Relaxed surfaces of WCs3CuS4Se (P21/m)

Miller indices refer to the conventional cell with roughly a = 10.1 Å, b = 7.1 Å, c = 10.3 Å, beta = 109.0°. A slab's termination, or an adsorbate's site, needn't be the most stable one. Unless it was free, the lattice is the bulk crystal's, which may come from another functional.

A (021) slab (24 Cs, 8 Cu, 32 S, 8 Se and 8 W atoms), relaxed in r2SCAN+rVV10 with the first 44 atoms held:
80
Lattice="9.9208 0 0 3.6918 20.9886 0 0 0 32.404" pbc="T T F"
Se 7.086 4.687 12.677
Cs 12.149 15.438 12.769
Cs 1.464 5.551 12.986
Se 6.526 16.301 13.077
S 10.07 12.649 13.64
S 3.264 2.15 13.652
Cs 6.618 7.965 13.848
S 3.422 19.017 14.048
W 11.157 19.182 14.106
Cs 7.202 19.555 14.24
S 9.876 9.122 14.262
Cu 8.364 4.653 14.54
Cu 5.249 15.148 14.54
S 6.851 0.184 14.818
Cs 3.297 10.74 14.84
W 9.262 11.114 14.973
S 7.076 11.278 15.032
Cs 10.109 1.342 15.231
S 3.543 7.157 15.427
S 10.349 17.647 15.44
Se 3.972 13.994 16.002
Cs 5.342 3.756 16.094
Cs 8.27 14.857 16.31
Se 9.641 4.619 16.402
S 3.264 0.966 16.964
S 10.07 11.456 16.977
Cs 3.504 17.271 17.173
S 6.537 7.335 17.372
W 4.35 7.499 17.431
Cs 10.316 7.873 17.564
S 6.762 18.429 17.586
Cu 8.364 3.465 17.864
Cu 5.249 13.96 17.864
S 3.736 9.491 18.142
Cs 10.103 20.047 18.164
W 6.148 20.42 18.298
S 3.961 20.584 18.357
Cs 6.994 10.648 18.556
S 3.543 5.965 18.764
S 10.349 16.463 18.752
Se 7.086 2.312 19.327
Cs 12.149 13.062 19.418
Cs 1.464 3.175 19.635
Se 6.526 13.926 19.727
Cs 2.88 12.824 8.292
S 3.668 9.429 8.659
Se 3.807 15.74 9.591
Cs 5.468 6.216 9.8
S 3.11 3.528 10.385
Cs 3.808 19.065 10.547
S 6.567 9.601 10.719
W 4.375 9.77 10.7
S 6.788 20.969 10.842
Cu 5.217 15.939 11.294
S 3.778 11.755 11.419
Cs 6.262 1.279 11.536
W 2.416 1.883 11.641
S 10.089 1.757 11.708
Cs 7.028 12.958 11.809
S 3.572 8.209 12.029
S 10.396 18.865 12.079
Cu 8.853 3.349 12.373
Cu 4.76 15.264 20.031
S 6.909 20.736 20.325
S 10.041 10.404 20.375
Cs 6.584 5.655 20.596
S 3.523 16.856 20.696
W 11.196 16.73 20.763
Cs 7.351 17.334 20.868
S 9.835 6.858 20.985
Cu 8.396 2.674 21.11
S 10.516 18.633 21.562
W 9.237 8.843 21.704
S 7.046 9.012 21.685
Cs 13.497 20.536 21.857
S 10.503 15.085 22.019
Cs 8.144 12.397 22.604
Se 9.805 2.873 22.813
S 9.944 9.185 23.745
Cs 10.732 5.79 24.112
